Relaxed surfaces of NiVTcO7 (P-3)

Miller indices refer to the conventional cell with roughly a = 5.0 Å, c = 11.6 Å. A slab's termination, or an adsorbate's site, needn't be the most stable one. Unless it was free, the lattice is the bulk crystal's, which may come from another functional.

A (0001) slab (2 Ni, 14 O, 2 Tc and 2 V atoms), relaxed in r2SCAN+rVV10+U:
20
Lattice="4.9133 0 0 -2.4566 4.255 0 0 0 25.9289" pbc="T T F"
O 2.457 1.418 7.295
Tc 2.457 1.418 8.967
O 1.568 0.057 9.555
O 4.08 1.329 9.555
O 1.722 2.868 9.555
Ni 0 0 10.82
O 0.855 1.513 11.938
O -1.574 2.758 11.938
O 0.718 4.239 11.938
V 0 2.837 12.636
V 2.457 1.418 13.294
O 1.739 0.016 13.992
O 4.03 1.498 13.992
O 1.601 2.741 13.992
Ni 0 0 15.109
O 0.735 1.387 16.373
O -1.623 2.926 16.373
O 0.889 4.198 16.373
Tc 0 2.837 16.961
O 0 2.837 18.633

A (0001) slab (4 Ni, 28 O, 4 Tc and 4 V atoms), relaxed in r2SCAN+rVV10+U with the first 22 atoms held:
40
Lattice="4.9133 0 0 -2.4566 4.255 0 0 0 37.4932" pbc="T T F"
V 0 2.837 12.635
V 2.457 1.418 13.294
O 1.739 0.016 13.992
O 4.03 1.497 13.992
O 1.602 2.741 13.992
Ni 0 0 15.108
O 0.724 1.388 16.373
O -1.617 2.934 16.373
O 0.893 4.188 16.373
Tc 0 2.837 16.968
O 0 2.837 18.649
O 2.457 1.418 18.844
Tc 2.457 1.418 20.525
O 1.564 0.067 21.121
O 4.073 1.321 21.121
O 1.733 2.867 21.121
Ni 0 0 22.386
O 0.855 1.514 23.501
O -1.573 2.758 23.501
O 0.718 4.239 23.501
V 0 2.837 24.199
V 2.457 1.418 24.858
O 2.457 1.418 7.295
Tc 2.457 1.418 8.967
O 1.568 0.057 9.555
O 4.08 1.329 9.555
O 1.722 2.868 9.555
Ni 0 0 10.82
O 0.855 1.513 11.938
O -1.574 2.758 11.938
O 0.718 4.239 11.938
O 1.739 0.016 25.556
O 4.03 1.498 25.556
O 1.601 2.741 25.556
Ni 0 0 26.673
O 0.735 1.387 27.938
O -1.623 2.926 27.938
O 0.889 4.198 27.938
Tc 0 2.837 28.525
O 0 2.837 30.198
